Relaxed crystal structures

KCo2Te2 (Cmmm), relaxed in r2SCAN:
{"group": "Cmmm", "cell": {"a": 5.697, "b": 15.619, "c": 5.682}, "sites": [["K", "2a", 0, 0, 0], ["K", "2c", 0.5, 0, 0.5], ["Co", "8m", 0.25, 0.25, 0.2269], ["Te", "4i", 0, 0.3614, 0], ["Te", "4j", 0, 0.15, 0.5]]}

LiCoTe (F-43m), relaxed in r2SCAN:
{"group": "F-43m", "cell": {"a": 6.229}, "sites": [["Te", "4a", 0, 0, 0], ["Co", "4c", 0.25, 0.25, 0.25], ["Li", "4d", 0.75, 0.75, 0.75]]}

FeCoAs (F-43m), relaxed in r2SCAN:
{"group": "F-43m", "cell": {"a": 5.492}, "sites": [["As", "4a", 0, 0, 0], ["Fe", "4b", 0.5, 0.5, 0.5], ["Co", "4c", 0.25, 0.25, 0.25]]}

Co2ZrSi (Fm-3m), relaxed in r2SCAN:
{"group": "Fm-3m", "cell": {"a": 5.96}, "sites": [["Co", "8c", 0.25, 0.25, 0.25], ["Zr", "4b", 0.5, 0.5, 0.5], ["Si", "4a", 0, 0, 0]]}

HfZrCo4Si2 (P4/mmm), relaxed in r2SCAN:
{"group": "P4/mmm", "cell": {"a": 4.199, "c": 5.944}, "sites": [["Hf", "1a", 0, 0, 0], ["Zr", "1d", 0.5, 0.5, 0.5], ["Si", "1c", 0.5, 0.5, 0], ["Si", "1b", 0, 0, 0.5], ["Co", "4i", 0, 0.5, 0.248]]}

HfZrCo4Si2 (P-1), relaxed in r2SCAN:
{"group": "P-1", "cell": {"a": 5.055, "b": 6.49, "c": 6.593, "alpha": 90.07, "beta": 90.12, "gamma": 93.22}, "sites": [["Hf", "2i", 0.1397, 0.2724, 0.4632], ["Zr", "2i", 0.3592, 0.2267, 0.9622], ["Co", "2i", 0.1058, 0.5414, 0.1569], ["Co", "2i", 0.115, 0.9414, 0.213], ["Co", "2i", 0.3861, 0.5589, 0.7082], ["Co", "2i", 0.3887, 0.9583, 0.6527], ["Si", "2i", 0.1364, 0.7862, 0.8903], ["Si", "2i", 0.3636, 0.7124, 0.3909]]}

HfZrCo4Si2 (P21/m), no spin, relaxed in r2SCAN:
{"group": "P2_1/m", "cell": {"a": 5.044, "b": 6.377, "c": 6.565, "beta": 90.23}, "sites": [["Hf", "2e", 0.1394, 0.25, 0.4718], ["Zr", "2e", 0.3585, 0.25, 0.9708], ["Co", "4f", 0.0947, 0.5515, 0.1824], ["Co", "4f", 0.4029, 0.5512, 0.6786], ["Si", "2e", 0.6387, 0.25, 0.6134], ["Si", "2e", 0.8598, 0.25, 0.1139]]}

HfZrCo4Si2 (P-6m2), relaxed in r2SCAN:
{"group": "P-6m2", "cell": {"a": 3.965, "c": 8.042}, "sites": [["Hf", "1c", "1/3", "2/3", 0], ["Zr", "1f", "2/3", "1/3", 0.5], ["Si", "2g", 0, 0, 0.2495], ["Co", "2h", "1/3", "2/3", 0.338], ["Co", "2i", "2/3", "1/3", 0.1569]]}

HfZrCo4Si2 (P3m1), relaxed in r2SCAN:
{"group": "P3m1", "cell": {"a": 4.955, "c": 14.583}, "sites": [["Hf", "1a", 0, 0, 0], ["Hf", "1a", 0, 0, 0.4204], ["Hf", "1b", "1/3", "2/3", 0.4993], ["Zr", "1a", 0, 0, 0.2099], ["Zr", "1b", "1/3", "2/3", 0.7092], ["Zr", "1b", "1/3", "2/3", 0.9198], ["Co", "3d", 0.4991, 0.5009, 0.0876], ["Co", "3d", 0.4987, 0.5013, 0.3334], ["Co", "3d", 0.8345, 0.1655, 0.5866], ["Co", "3d", 0.8346, 0.1654, 0.8325], ["Si", "1a", 0, 0, 0.7096], ["Si", "1b", "1/3", "2/3", 0.2103], ["Si", "1c", "2/3", "1/3", 0.2105], ["Si", "1c", "2/3", "1/3", 0.4599], ["Si", "1c", "2/3", "1/3", 0.7097], ["Si", "1c", "2/3", "1/3", 0.9601]]}
